Relaxed surfaces of DyFeO3 (Pnma)

Miller indices refer to the conventional cell with roughly a = 5.6 Å, b = 7.6 Å, c = 5.3 Å. A slab's termination, or an adsorbate's site, needn't be the most stable one. Unless it was free, the lattice is the bulk crystal's, which may come from another functional.

A (100) slab with H added as an adsorbate (Dy8Fe8HO24, net moment 1 μB), relaxed in r2SCAN with the first 12 atoms held:
41
Lattice="5.2556 0 0 0 7.5875 0 0 0 25.9231" pbc="T T F"
O 0.861 3.948 6.665
O 0.863 7.436 6.665
O 3.172 5.691 7.207
Dy 0.143 1.898 7.289
O 2.291 1.898 7.626
Fe 2.508 3.937 7.598
Fe 2.509 7.446 7.598
Dy 0.028 5.693 7.771
O 4.21 0.416 8.602
O 4.21 3.379 8.602
O 1.643 4.239 9.288
O 1.643 7.146 9.288
Dy 2.804 1.9 9.882
O 4.661 5.69 10.053
Fe 5.243 3.833 10.286
Fe 5.246 7.553 10.264
O 0.594 1.906 10.403
Dy 2.541 5.69 10.797
O 3.671 0.427 11.402
O 3.661 3.355 11.424
O 1.033 4.243 12.028
O 1.058 7.19 12.006
Dy 5.194 1.867 12.62
O 3.229 5.676 13.002
Fe 2.663 0.041 13.154
Fe 2.618 3.758 13.157
O 2.027 1.899 13.417
Dy 0.175 5.78 13.519
O 4.312 0.417 14.12
O 4.283 3.248 14.182
O 1.612 4.232 14.846
O 1.643 7.217 14.872
Dy 2.857 1.833 15.614
O 4.864 5.655 15.7
Fe 5.171 3.758 15.786
Fe 5.243 0.08 15.94
Dy 2.789 5.716 16.164
O 0.744 1.991 16.544
O 3.586 3.604 16.802
O 3.574 0.143 16.852
H 0.567 1.994 17.492

A (100) slab with H added as an adsorbate (Dy8Fe8HO24, net moment 1 μB), relaxed in r2SCAN with the first 12 atoms held:
41
Lattice="5.2556 0 0 0 7.5875 0 0 0 25.9231" pbc="T T F"
O 0.861 3.948 6.665
O 0.863 7.436 6.665
O 3.172 5.691 7.207
Dy 0.143 1.898 7.289
O 2.291 1.898 7.626
Fe 2.508 3.937 7.598
Fe 2.509 7.446 7.598
Dy 0.028 5.693 7.771
O 4.21 0.416 8.602
O 4.21 3.379 8.602
O 1.643 4.239 9.288
O 1.643 7.146 9.288
Dy 2.794 1.889 9.877
O 4.649 5.687 10.041
Fe 5.244 3.829 10.284
Fe 5.244 7.549 10.283
O 0.592 1.901 10.425
Dy 2.539 5.702 10.787
O 3.658 0.424 11.404
O 3.652 3.349 11.409
O 1.016 4.25 12.025
O 1.027 7.156 12.015
Dy 5.157 1.873 12.65
O 3.24 5.668 13.001
Fe 2.65 0.023 13.144
Fe 2.613 3.753 13.09
O 2.014 1.899 13.357
Dy 0.173 5.739 13.567
O 4.267 0.447 14.169
O 4.235 3.331 14.167
O 1.559 4.179 14.834
O 1.681 7.147 14.802
Dy 2.664 1.906 15.557
Fe 5.136 3.627 15.844
Fe 5.253 0.121 15.931
O 4.898 5.732 15.85
Dy 2.746 5.615 16.077
O 0.568 1.899 16.276
O 3.471 3.599 16.774
O 3.285 0.159 17.029
H 3.46 0.441 17.931
